Relaxed structures from a DFT study of interstitial H near the interface of HfO2/SiO2 on Si(110)

They can include metastable forms and reference structures, such as a clean host or a free molecule. Learned potentials proposed many of the starting structures, and made any amorphous part.

A periodic cell (H5Hf34O130Si122, net moment 1 μB), relaxed in r2SCAN:
291
Lattice="10.8885 0 0 0 11.549 0 -0.6497 0.8591 35.8661" pbc="T T T"
Si 2.362 5.838 0.206
Si 7.952 5.971 0.245
Si 6.653 7.956 0.24
Si 6.672 3.928 0.291
Si 1.137 7.895 0.329
Si 2.509 9.853 0.254
Si 7.847 10.022 0.327
Si 6.419 0.355 0.506
Si 8.027 2.027 0.482
Si 1.149 0.181 0.596
Si 1.041 3.941 0.573
Si 2.391 2.096 0.763
Si 3.884 5.945 2.099
Si 5.262 7.891 2.184
Si 3.836 9.78 2.232
Si 5.312 4.051 2.255
Si 9.241 5.971 2.27
Si 10.65 7.898 2.277
Si 9.233 9.82 2.286
Si 5.139 0.178 2.41
Si 9.364 2.079 2.393
Si 3.915 2.161 2.449
Si 10.601 4.056 2.449
Si 10.666 0.126 2.457
Si 2.53 5.968 4.12
Si 6.609 4.055 4.221
Si 7.942 5.988 4.222
Si 1.128 7.875 4.202
Si 6.547 7.875 4.181
Si 2.507 9.779 4.2
Si 7.924 9.78 4.235
Si 1.191 0.176 4.289
Si 6.587 0.168 4.257
Si 2.502 2.144 4.303
Si 7.934 2.102 4.252
Si 1.147 4.067 4.295
Si 5.233 4.047 6.134
Si 3.855 5.96 6.101
Si 9.313 5.974 6.143
Si 5.213 7.876 6.11
Si 3.877 9.802 6.133
Si 5.223 0.189 6.164
Si 10.681 0.18 6.159
Si 3.876 2.124 6.201
Si 9.322 2.115 6.173
Si 10.679 4.053 6.22
Si 10.694 7.88 6.154
Si 9.314 9.797 6.152
Si 6.563 7.879 8.033
Si 1.18 11.733 8.037
Si 6.586 0.193 8.077
Si 2.53 2.118 8.115
Si 7.956 2.12 8.104
Si 1.165 4.037 8.148
Si 6.593 4.042 8.058
Si 2.532 5.95 8.078
Si 7.944 5.974 8.05
Si 1.186 7.892 8.067
Si 2.539 9.814 8.078
Si 7.931 9.798 8.072
Si 9.371 5.99 9.917
Si 10.652 11.722 9.874
Si 9.362 2.117 10.015
Si 5.275 4.02 10.011
Si 3.881 5.922 10.04
Si -0.179 7.91 9.974
Si 5.212 7.877 9.962
Si 3.876 9.82 10.041
Si 9.309 9.808 9.984
Si 5.235 11.747 10.002
Si 3.858 2.13 10.055
Si 10.684 4.066 10.077
Si 6.823 4.016 11.814
Si 8.06 5.991 11.82
Si 6.671 7.87 11.788
Si 1.087 11.729 11.752
Si 2.331 2.165 11.876
Si 1.211 7.862 11.876
Si 6.639 11.766 11.882
Si 8.081 2.054 11.991
Si 2.514 5.936 11.997
Si 2.484 9.839 11.976
Si 8.001 9.817 11.955
Si 0.994 4.069 12.133
Si 5.338 4.092 13.535
Si 5.116 0.433 13.63
Si 3.794 2.336 13.622
Si 5.354 8.002 13.684
Si 4.065 9.916 13.748
Si -0.148 11.712 13.71
Si 4.039 6.003 13.813
Si 9.259 6.001 13.827
Si -0.091 7.786 13.792
Si 9.473 9.689 13.845
Si 9.209 1.901 14.118
Si 10.428 3.996 14.162
O 1.228 11.854 14.672
H 5.807 0.687 14.898
H 8.269 6.22 14.919
O 6.337 8.338 14.961
O 3.261 2.776 15.159
O 5.612 3.95 15.205
O 0.841 7.821 15.186
O 3.482 5.473 15.31
O 8.747 9.332 15.293
O 8.222 1.477 15.399
O 3.826 9.692 15.377
O 0.267 4.231 15.658
Si 4.09 4.03 15.857
Si 7.264 9.224 15.934
O 6.837 10.783 16.125
Si 1.25 11.546 16.247
O 0.419 10.165 16.407
Si 7.609 0.581 16.627
Si 0.915 8.632 16.573
Si 3.435 9.913 16.906
O 2.695 11.358 16.938
O 0.511 1.173 17.009
Si -0.099 4.516 17.196
O 2.403 8.687 17.217
O 7.191 8.476 17.349
O 4.056 3.927 17.449
O 9.437 5.406 17.354
O 6.529 1.415 17.529
O 8.794 11.66 17.635
O -0.067 8.019 17.672
O 1.1 5.27 17.991
O 10.444 3.191 18.053
O 4.535 9.925 18.096
Si 0.499 1.944 18.405
O 7.078 5.882 18.642
Si 8.669 5.762 18.709
O 1.961 2.32 19.014
Si 6.532 1.808 19.108
O 9 7.336 19.182
Hf 6.877 7.939 19.182
Si 10.497 8.014 19.233
O 7.332 3.172 19.333
Hf 3.671 3.728 19.36
Hf 9.146 11.15 19.489
O -0.085 1.023 19.642
Si 1.288 5.57 19.597
O 4.8 7.912 19.664
Si 4.247 9.488 19.651
O 5.027 2.064 19.757
O 2.874 5.602 19.844
O 7.738 9.635 19.867
O 7.284 0.623 19.972
O 0.622 7.009 19.982
O 10.404 9.458 19.961
O 9.03 4.987 20.087
O 2.752 9.804 20.126
O 0.619 4.391 20.474
O 5.053 4.78 20.509
Hf 7.032 4.553 20.723
O 5.251 10.134 20.741
O 6.733 6.719 21.011
Hf 1.646 1.47 21.07
O 3.023 2.966 21.15
Hf 4.525 6.644 21.41
O 9.063 11.303 21.531
Hf 6.942 10.764 21.595
O 3.215 12.035 21.779
Hf 10.138 4.674 21.919
Hf 4.63 2.107 21.97
O 3.127 7.974 22.018
O 0.757 11.207 21.989
O 6.432 3.061 22.054
O 9.587 7.446 22.077
Hf 2.527 10.004 22.138
Hf 10.028 9.438 22.218
O 8.117 5.027 22.532
O 7.83 9.207 22.573
O 5.702 12.018 22.624
O 9.494 2.877 22.667
O 1.06 2.164 22.832
O 3.44 5.582 22.794
Hf 7.774 7.132 22.803
O 0.981 8.789 22.94
O 0.561 5.558 22.994
O 5.644 7.412 23.097
Hf 10.182 0.884 23.23
Hf 1.826 6.99 23.448
O 3.808 2.89 23.723
Hf 7.631 2.927 23.737
O 3.836 10.035 23.749
O 8.288 0.993 23.909
O 9.818 10.49 23.883
O 6.037 4.702 24.432
Hf 4.068 4.831 24.518
Hf 4.925 8.507 24.61
O 6.345 10.14 24.619
Hf 5.027 11.691 24.576
Hf 1.958 2.294 24.74
O 8.391 6.771 24.745
O 6.105 1.892 24.793
O 3.373 7.144 24.832
O 0.237 1.14 25.014
O 3.185 0.771 25.259
O 2.129 4.282 25.259
O 0.728 6.83 25.355
Hf 8.329 10.566 25.412
O 8.026 3.541 25.63
Hf 7.213 5.469 25.996
O 5.922 7.102 25.989
O 9.796 9.272 26.022
Hf 9.85 7.385 26.112
O 8.91 12.057 26.504
O 3.95 5.431 26.62
O 4.567 9.258 26.595
O 5.334 11.815 26.639
Hf 6.528 2.353 26.731
Hf 1.808 5.694 26.779
O 1.658 2.055 26.88
O 7.423 9.82 27.063
Hf -0.059 12.075 27.056
O 4.467 2.573 27.151
O 8.644 6.167 27.316
Hf 3.32 0.807 27.413
O 6.3 4.289 27.38
Hf 4.513 7.359 27.445
O 1.796 10.855 27.384
O 0.207 4.677 27.55
O 2.501 7.561 27.598
Hf 5.789 10.218 27.923
O -0.067 7.435 27.976
Hf 1.178 9.057 28.261
Hf 4.457 4.192 28.367
O 2.519 4.578 28.448
O 6.867 1.662 28.523
O -0.364 1.768 28.492
O -0.451 10.459 28.479
Hf 1.109 3.057 28.681
Hf 9.854 5.69 28.942
O 5.381 8.521 28.943
O 4.967 6.067 29.001
O 4.354 11.457 29.025
O 2.701 1.859 29.267
O 8.377 4.569 29.638
O 8.069 11.284 29.631
Si 9.538 10.629 29.826
Si 7.359 1.156 29.962
O 0.306 4.348 30.138
O 1.769 8.966 30.08
O 4.8 3.298 30.223
O 9.229 9.158 30.318
Hf 4.164 1.16 30.61
O 8.405 2.175 30.631
O 9.788 6.728 30.634
Hf 5.383 7.21 30.62
O 6.089 0.906 30.922
O -0.461 11.476 30.871
Si 8.273 3.744 31.012
O 7.257 7.496 31.001
Si 8.813 7.877 31.185
O 4.011 8.37 31.383
Si 2.419 8.483 31.499
Si 5.303 4.048 31.615
O 0.469 2.295 31.67
Si 0.122 3.883 31.692
O 4.837 5.566 31.678
O 6.896 3.998 31.794
O 1.795 7.04 31.915
Si -0.217 0.88 32.137
O 9.463 4.096 32.077
O 3.302 11.793 32.129
O 4.641 2.985 32.67
O 1.173 4.63 32.698
O 8.993 8.308 32.734
O 2.031 9.509 32.671
O 9.278 1.092 32.926
Si 2.294 11.031 33.148
O 0.854 11.755 33.121
Si 1.287 6.207 33.189
O -0.205 6.578 33.644
H 2.221 3.525 33.772
Si 9.559 7.646 34.074
Si 4.361 2.99 34.28
O 2.73 2.959 34.379
Si 8.938 1.145 34.5
O 2.254 6.404 34.491
O 2.738 10.938 34.717
O 8.078 2.473 34.884
O 5.013 4.352 34.889
O 8.391 6.861 34.869
H 5.075 8.796 34.934
O 8.171 11.32 34.916
O 4.896 1.651 35.005
O 10.242 8.8 34.979
O -0.533 1.3 35.225
H -0.498 4.576 35.264

A periodic cell (H5Hf34O130Si122, net moment 1 μB), relaxed in r2SCAN:
291
Lattice="10.8885 0 0 0 11.549 0 -0.6497 0.8591 35.8661" pbc="T T T"
Si 2.403 5.86 0.155
Si 2.537 9.889 0.233
Si 6.806 3.995 0.343
Si 8.043 6.038 0.265
Si 1.19 7.923 0.299
Si 6.724 8.005 0.265
Si 7.921 10.063 0.365
Si 1.254 0.269 0.534
Si 6.515 0.407 0.543
Si 8.126 2.074 0.538
Si 2.607 2.188 0.518
Si 1.099 3.965 0.558
Si 3.934 5.979 2.07
Si 5.311 7.928 2.18
Si 3.893 9.822 2.208
Si 5.371 4.091 2.26
Si 9.347 6.01 2.27
Si 10.741 7.937 2.275
Si 9.346 9.875 2.285
Si 5.19 0.224 2.412
Si 10.783 0.198 2.432
Si 9.449 2.12 2.438
Si 3.949 2.204 2.414
Si 10.695 4.084 2.463
Si 2.604 6.006 4.111
Si 6.67 4.095 4.222
Si 8.016 6.021 4.207
Si 1.202 7.913 4.205
Si 6.622 7.915 4.162
Si 2.58 9.815 4.192
Si 8.005 9.826 4.223
Si 1.258 0.206 4.296
Si 6.648 0.202 4.255
Si 7.99 2.138 4.269
Si 2.552 2.18 4.292
Si 1.217 4.113 4.316
Si 5.297 4.084 6.136
Si 3.923 5.999 6.096
Si 9.367 6.01 6.141
Si 5.288 7.912 6.1
Si 3.942 9.833 6.129
Si 5.288 0.217 6.162
Si 10.732 0.212 6.157
Si 9.376 2.149 6.186
Si 3.944 2.157 6.175
Si 10.73 4.09 6.228
Si 10.753 7.913 6.151
Si 9.369 9.829 6.155
Si 1.233 0.212 8.033
Si 7.997 6.005 8.05
Si 6.617 7.909 8.035
Si 6.64 0.222 8.082
Si 2.582 2.15 8.089
Si 8.009 2.149 8.114
Si 1.218 4.07 8.149
Si 6.647 4.072 8.066
Si 2.589 5.982 8.072
Si 1.237 7.921 8.068
Si 2.592 9.841 8.072
Si 7.984 9.827 8.076
Si 9.42 6.015 9.918
Si 10.703 11.746 9.874
Si 9.411 2.14 10.024
Si 3.901 2.155 10.038
Si 5.319 4.045 10.014
Si 3.925 5.948 10.04
Si -0.13 7.936 9.977
Si 5.255 7.903 9.959
Si 3.918 9.845 10.042
Si 9.357 9.833 9.989
Si 5.279 11.77 10
Si -0.156 4.091 10.08
Si 6.862 4.036 11.822
Si 8.097 6.012 11.815
Si 6.708 7.891 11.788
Si 1.127 11.748 11.76
Si 2.369 2.186 11.861
Si 1.252 7.885 11.885
Si 6.678 11.786 11.882
Si 8.121 2.073 11.996
Si 2.552 5.956 11.996
Si 8.04 9.836 11.957
Si 2.529 9.862 11.983
Si 1.033 4.088 12.138
Si 5.374 4.111 13.544
Si 5.154 0.456 13.633
Si 3.829 2.356 13.611
Si 5.386 8.017 13.685
Si -0.12 11.722 13.716
Si 4.071 6.02 13.814
Si 9.291 6.011 13.823
Si -0.061 7.795 13.797
Si 4.106 9.937 13.763
Si 9.501 9.698 13.857
Si 9.234 1.909 14.129
Si 10.453 4.004 14.167
O 1.252 11.854 14.681
H 5.848 0.738 14.892
H 8.298 6.233 14.912
O 6.371 8.333 14.962
O 3.279 2.795 15.14
O 5.63 3.963 15.216
O 0.861 7.814 15.196
O 3.504 5.49 15.306
O 8.77 9.339 15.301
O 8.244 1.486 15.409
O 3.864 9.714 15.39
O 0.273 4.238 15.669
Si 4.102 4.043 15.857
Si 7.283 9.231 15.94
O 6.846 10.79 16.105
Si 1.258 11.54 16.256
O 0.433 10.156 16.408
Si 7.612 0.586 16.628
Si 0.933 8.625 16.584
Si 3.452 9.92 16.918
O 0.5 1.16 17.01
O 2.701 11.36 16.953
Si -0.117 4.508 17.205
O 2.426 8.686 17.213
O 4.044 3.93 17.447
O 9.416 5.396 17.355
O 7.193 8.494 17.359
O 6.524 1.411 17.529
O 8.786 11.65 17.641
O -0.046 8.011 17.685
O 10.417 3.175 18.045
O 1.076 5.256 18.011
O 4.542 9.931 18.116
Si 0.473 1.931 18.406
O 7.054 5.882 18.637
Si 8.645 5.757 18.708
O 1.934 2.313 19.013
Si 6.508 1.798 19.113
O 8.984 7.331 19.169
Hf 6.851 7.934 19.186
Si 10.483 8.002 19.24
O 7.309 3.16 19.343
Hf 3.649 3.714 19.36
Hf 9.118 11.132 19.498
O -0.112 1.012 19.643
Si 1.258 5.549 19.618
O 4.771 7.899 19.664
Si 4.229 9.477 19.665
O 5 2.054 19.754
O 2.843 5.584 19.862
O 7.715 9.619 19.889
O 7.254 0.606 19.975
O 0.591 6.989 20.002
O 10.383 9.445 19.966
O 8.999 4.985 20.089
O 2.732 9.799 20.127
O 0.582 4.368 20.485
O 5.025 4.774 20.505
Hf 7 4.547 20.726
O 5.231 10.107 20.765
O 6.703 6.716 21.012
Hf 1.613 1.462 21.074
O 2.995 2.957 21.149
Hf 4.485 6.632 21.419
O 9.037 11.291 21.535
Hf 6.914 10.76 21.616
O 3.179 12.027 21.788
Hf 10.096 4.663 21.927
Hf 4.589 2.103 21.991
O 3.084 7.958 22.015
O 0.726 11.196 21.986
O 6.392 3.052 22.054
O 9.548 7.434 22.085
Hf 2.49 9.993 22.14
Hf 9.998 9.424 22.224
O 8.073 5.019 22.534
O 7.806 9.206 22.603
O 5.655 12.003 22.625
O 9.448 2.871 22.678
O 1.015 2.156 22.83
O 3.399 5.57 22.804
Hf 7.733 7.122 22.81
O 0.946 8.777 22.945
O 0.521 5.543 22.999
O 5.604 7.402 23.102
Hf 10.137 0.875 23.221
Hf 1.783 6.976 23.455
O 3.748 2.882 23.733
Hf 7.581 2.907 23.741
O 3.783 10.013 23.759
O 8.229 0.968 23.88
O 9.799 10.486 23.884
O 5.973 4.681 24.436
Hf 4.007 4.824 24.542
Hf 4.877 8.486 24.625
O 6.29 10.117 24.607
Hf 4.978 11.669 24.577
Hf 1.905 2.282 24.748
O 6.039 1.878 24.775
O 8.332 6.736 24.751
O 3.325 7.125 24.838
O 0.176 1.135 25.008
O 3.132 0.746 25.257
O 2.068 4.264 25.277
O 0.681 6.8 25.361
Hf 8.282 10.52 25.381
O 7.953 3.513 25.642
Hf 7.146 5.443 26.004
O 5.854 7.071 25.995
O 9.748 9.221 25.991
Hf 9.795 7.339 26.117
O 8.845 12.008 26.483
O 4.523 9.237 26.612
O 5.308 11.802 26.639
Hf 6.431 2.342 26.723
O 3.873 5.413 26.652
Hf 1.737 5.672 26.811
O 1.59 2.021 26.877
O 7.379 9.75 27.019
Hf -0.122 12.04 27.036
O 4.375 2.556 27.154
O 8.573 6.13 27.327
Hf 3.254 0.768 27.4
O 6.204 4.278 27.377
O 1.716 10.822 27.387
Hf 4.461 7.333 27.465
O 0.131 4.642 27.56
O 2.447 7.547 27.622
Hf 5.78 10.183 27.927
O -0.119 7.383 27.976
Hf 1.1 9.024 28.269
Hf 4.383 4.154 28.413
O 10.33 10.409 28.445
O -0.446 1.727 28.471
O 2.445 4.533 28.472
O 6.736 1.742 28.552
Hf 1.022 3.018 28.685
O 5.403 8.475 28.939
Hf 9.76 5.644 28.967
O 4.89 6.034 29.024
O 4.294 11.407 28.998
O 2.616 1.798 29.243
O 7.902 11.274 29.506
O 8.25 4.581 29.711
Si 9.363 10.587 29.742
Si 7.244 1.154 29.95
O 0.182 4.301 30.13
O 1.669 8.949 30.099
O 8.986 9.127 30.224
O 4.635 3.26 30.314
Hf 4.067 1.095 30.575
O 8.318 2.139 30.623
O 9.737 6.742 30.617
Hf 5.341 7.173 30.638
O 10.207 11.434 30.817
O 5.995 0.881 30.93
Si 8.15 3.698 31.054
O 7.198 7.42 31.135
Si 8.744 7.867 31.186
O 3.957 8.359 31.325
Si 2.365 8.421 31.484
O 0.365 2.231 31.592
Si 0.026 3.829 31.691
Si 5.159 4.013 31.704
O 4.784 5.558 31.703
O 6.759 3.867 31.848
O 1.787 6.954 31.864
Si -0.332 0.824 32.065
O 9.365 4.036 32.098
O 3.202 11.692 32.053
O 1.071 4.587 32.667
O 9.053 8.374 32.695
O 2.001 9.396 32.71
O 4.411 3.089 32.833
O 9.22 1.108 32.924
O 0.726 11.598 32.99
Si 2.202 10.955 33.092
Si 1.269 6.138 33.152
H 1.985 2.009 33.504
O -0.195 6.601 33.632
Si 9.6 7.701 34.04
O 2.255 6.377 34.444
Si 8.988 1.177 34.511
Si 4.402 3.104 34.463
O 2.687 10.972 34.652
O 8.417 6.942 34.842
O 8.17 2.513 34.945
O 5.227 4.441 34.895
H 5.175 8.845 34.937
O 5.041 1.718 35.024
O 2.893 3.23 35.028
O -0.599 8.842 34.959
O 8.238 11.352 34.954
O -0.442 1.314 35.161
H -0.49 4.625 35.283

A periodic cell (H5Hf34O130Si122, charge +1), relaxed in r2SCAN:
291
Lattice="10.8885 0 0 0 11.549 0 -0.6497 0.8591 35.8661" pbc="T T T"
Si 2.403 5.87 0.176
Si 6.685 7.98 0.233
Si 2.544 9.864 0.223
Si 8.013 6.017 0.255
Si 1.165 7.919 0.306
Si 7.876 10.041 0.321
Si 6.751 3.989 0.353
Si 1.192 0.207 0.529
Si 6.461 0.383 0.539
Si 8.069 2.054 0.483
Si 1.061 3.989 0.543
Si 2.488 2.153 0.551
Si 3.914 5.977 2.085
Si 5.294 7.919 2.169
Si 3.862 9.804 2.216
Si 5.357 4.097 2.276
Si 9.31 5.995 2.262
Si 10.706 7.924 2.27
Si 9.296 9.855 2.258
Si 5.171 0.194 2.42
Si 10.738 0.17 2.434
Si 9.403 2.096 2.39
Si 3.962 2.192 2.352
Si 10.65 4.062 2.451
Si 2.572 5.995 4.111
Si 2.526 2.165 4.235
Si 6.653 4.079 4.233
Si 7.993 6.008 4.207
Si 1.168 7.9 4.202
Si 6.598 7.902 4.156
Si 2.55 9.798 4.194
Si 7.98 9.811 4.213
Si 1.23 0.19 4.285
Si 6.628 0.19 4.26
Si 7.973 2.122 4.252
Si 1.189 4.096 4.295
Si 3.92 2.143 6.137
Si 5.271 4.07 6.134
Si 3.898 5.986 6.092
Si 9.349 5.995 6.137
Si 5.264 7.898 6.094
Si 3.919 9.819 6.126
Si 9.349 9.817 6.144
Si 5.263 0.204 6.159
Si 10.713 0.201 6.152
Si 9.357 2.135 6.173
Si 10.712 4.073 6.216
Si 10.73 7.901 6.15
Si 1.217 0.199 8.025
Si 7.978 5.99 8.043
Si 6.599 7.896 8.026
Si 6.621 0.211 8.076
Si 2.562 2.137 8.063
Si 7.99 2.137 8.103
Si 1.2 4.056 8.138
Si 6.627 4.058 8.061
Si 2.569 5.97 8.069
Si 1.219 7.909 8.064
Si 2.574 9.828 8.069
Si 7.964 9.816 8.065
Si 9.405 6.002 9.91
Si 10.687 11.735 9.865
Si 3.887 2.144 10.017
Si 9.395 2.129 10.014
Si 5.304 4.034 10.008
Si 3.911 5.937 10.033
Si -0.149 7.925 9.971
Si 5.242 7.892 9.953
Si 3.905 9.833 10.036
Si 9.34 9.823 9.979
Si 5.263 11.76 9.994
Si -0.171 4.079 10.071
Si 1.116 11.738 11.748
Si 2.358 2.176 11.844
Si 6.851 4.025 11.812
Si 8.086 6.001 11.809
Si 6.699 7.881 11.78
Si 1.239 7.874 11.876
Si 8.028 9.828 11.949
Si 6.664 11.777 11.875
Si 8.109 2.063 11.988
Si 2.539 5.947 11.989
Si 2.515 9.851 11.975
Si 1.021 4.077 12.129
Si 5.361 4.101 13.531
Si 5.142 0.446 13.627
Si 3.818 2.347 13.597
Si 5.378 8.009 13.678
Si -0.126 11.717 13.706
Si 4.062 6.012 13.806
Si 9.281 6.003 13.818
Si -0.071 7.787 13.791
Si 9.496 9.693 13.846
Si 4.096 9.927 13.754
Si 9.229 1.902 14.122
Si 10.446 3.998 14.164
O 1.249 11.856 14.665
H 5.84 0.721 14.885
H 8.284 6.224 14.904
O 6.367 8.331 14.949
O 3.265 2.789 15.123
O 5.619 3.95 15.2
O 0.854 7.807 15.185
O 3.496 5.481 15.296
O 8.764 9.335 15.289
O 8.241 1.476 15.397
O 3.858 9.698 15.379
O 0.274 4.234 15.659
Si 4.093 4.033 15.846
Si 7.279 9.225 15.932
O 6.845 10.784 16.102
Si 1.261 11.539 16.241
O 0.434 10.155 16.386
Si 7.616 0.577 16.623
Si 0.929 8.624 16.573
Si 3.449 9.912 16.907
O 2.704 11.355 16.934
O 0.507 1.159 17
Si -0.104 4.508 17.199
O 2.42 8.682 17.205
O 7.196 8.482 17.348
O 4.042 3.918 17.435
O 9.43 5.396 17.352
O 6.533 1.409 17.522
O 8.794 11.643 17.632
O -0.054 8.018 17.674
O 10.433 3.176 18.042
O 1.093 5.256 18
O 4.541 9.924 18.103
Si 0.487 1.928 18.397
O 7.069 5.875 18.636
Si 8.66 5.753 18.707
O 1.948 2.307 19.007
Si 6.524 1.796 19.105
O 8.995 7.327 19.171
Hf 6.866 7.928 19.178
Si 10.492 8.004 19.233
O 7.323 3.158 19.337
Hf 3.659 3.713 19.351
Hf 9.133 11.134 19.491
O -0.098 1.008 19.635
Si 1.275 5.556 19.606
O 5.015 2.053 19.747
O 4.787 7.898 19.659
Si 4.238 9.475 19.655
O 2.862 5.588 19.851
O 7.725 9.619 19.877
O 7.269 0.606 19.968
O 0.609 6.995 19.988
O 10.392 9.446 19.964
O 9.017 4.98 20.088
O 2.74 9.79 20.122
O 0.603 4.377 20.479
O 5.04 4.765 20.501
Hf 7.018 4.542 20.723
O 5.236 10.114 20.753
O 6.717 6.71 21.01
Hf 1.63 1.456 21.064
O 3.008 2.954 21.14
Hf 4.502 6.626 21.403
O 9.049 11.289 21.532
Hf 6.928 10.751 21.599
O 3.197 12.023 21.779
Hf 10.118 4.658 21.922
Hf 4.61 2.096 21.966
O 3.106 7.956 22.02
O 0.741 11.194 21.985
O 6.412 3.05 22.056
O 9.565 7.432 22.083
Hf 2.505 9.99 22.132
Hf 10.011 9.422 22.221
O 8.095 5.015 22.534
O 7.813 9.198 22.59
O 5.681 12.005 22.622
O 9.466 2.863 22.674
O 1.034 2.155 22.822
O 3.419 5.566 22.794
Hf 7.753 7.116 22.806
O 0.962 8.774 22.942
O 0.539 5.543 23.001
O 5.622 7.389 23.098
Hf 10.157 0.87 23.219
Hf 1.802 6.975 23.45
O 3.779 2.877 23.72
Hf 7.605 2.906 23.74
O 3.808 10.017 23.749
O 8.258 0.968 23.899
O 9.808 10.479 23.886
O 6.006 4.679 24.441
Hf 4.038 4.815 24.519
Hf 4.895 8.486 24.604
O 6.312 10.121 24.62
Hf 4.997 11.673 24.564
Hf 1.926 2.285 24.728
O 6.074 1.873 24.795
O 8.359 6.74 24.756
O 3.346 7.118 24.841
O 0.205 1.135 25.007
O 3.151 0.759 25.25
O 2.098 4.266 25.264
O 0.696 6.805 25.37
Hf 8.304 10.545 25.393
O 7.991 3.515 25.641
Hf 7.179 5.443 26.002
O 5.888 7.075 25.993
O 9.764 9.241 26.014
Hf 9.813 7.356 26.122
O 8.878 12.035 26.494
O 3.916 5.401 26.639
O 4.53 9.228 26.59
O 5.295 11.796 26.631
Hf 6.491 2.331 26.733
Hf 1.774 5.671 26.787
O 1.622 2.041 26.878
Hf -0.094 12.064 27.043
O 7.403 9.805 27.055
O 4.431 2.549 27.175
O 8.602 6.138 27.338
Hf 3.276 0.781 27.388
O 6.263 4.264 27.395
Hf 4.48 7.329 27.442
O 1.757 10.831 27.369
O 0.165 4.663 27.578
O 2.465 7.538 27.602
Hf 5.76 10.19 27.895
O -0.112 7.414 27.995
Hf 1.137 9.034 28.25
Hf 4.422 4.168 28.39
O 6.822 1.643 28.534
O -0.405 1.75 28.49
O 2.484 4.552 28.465
O -0.485 10.451 28.465
Hf 1.068 3.037 28.68
O 5.372 8.495 28.931
Hf 9.802 5.67 28.965
O 4.932 6.046 29.014
O 4.312 11.41 29.005
O 2.655 1.822 29.258
O 8.297 4.605 29.733
O 8.043 11.28 29.657
Si 9.511 10.622 29.813
Si 7.32 1.149 29.974
O 1.736 8.948 30.074
O 0.256 4.315 30.169
O 4.708 3.274 30.294
O 9.213 9.145 30.296
Hf 4.116 1.104 30.56
O 8.365 2.173 30.64
Hf 5.38 7.211 30.606
O 9.784 6.72 30.656
O 6.042 0.905 30.932
O -0.468 11.455 30.86
O 7.249 7.497 31.025
Si 8.205 3.726 31.073
Si 8.806 7.877 31.181
O 3.998 8.367 31.367
Si 2.405 8.45 31.473
O 0.459 2.273 31.709
Si 0.081 3.854 31.719
Si 5.224 4.043 31.665
O 4.841 5.582 31.694
O 6.813 3.887 31.881
O 1.809 6.988 31.884
Si -0.229 0.848 32.128
O 9.422 4.059 32.127
O 3.263 11.764 32.105
O 9.009 8.336 32.725
O 2.007 9.455 32.67
O 4.435 3.117 32.796
O 1.144 4.587 32.753
O 9.263 1.076 32.91
Si 2.272 10.983 33.117
O 0.831 11.712 33.128
Si 1.294 6.188 33.171
O -0.178 6.606 33.645
H 2.138 3.581 34.061
Si 9.584 7.678 34.056
Si 4.386 3.096 34.402
Si 8.939 1.162 34.478
O 2.278 6.379 34.469
O 2.76 10.931 34.681
O 2.694 3.156 34.761
O 8.079 2.489 34.872
O 8.426 6.886 34.864
H 5.129 8.806 34.911
O 8.19 11.335 34.91
O 5.042 4.446 34.973
O -0.625 8.83 34.97
O 4.865 1.727 35.079
O -0.527 1.342 35.199
H -0.497 4.619 35.25
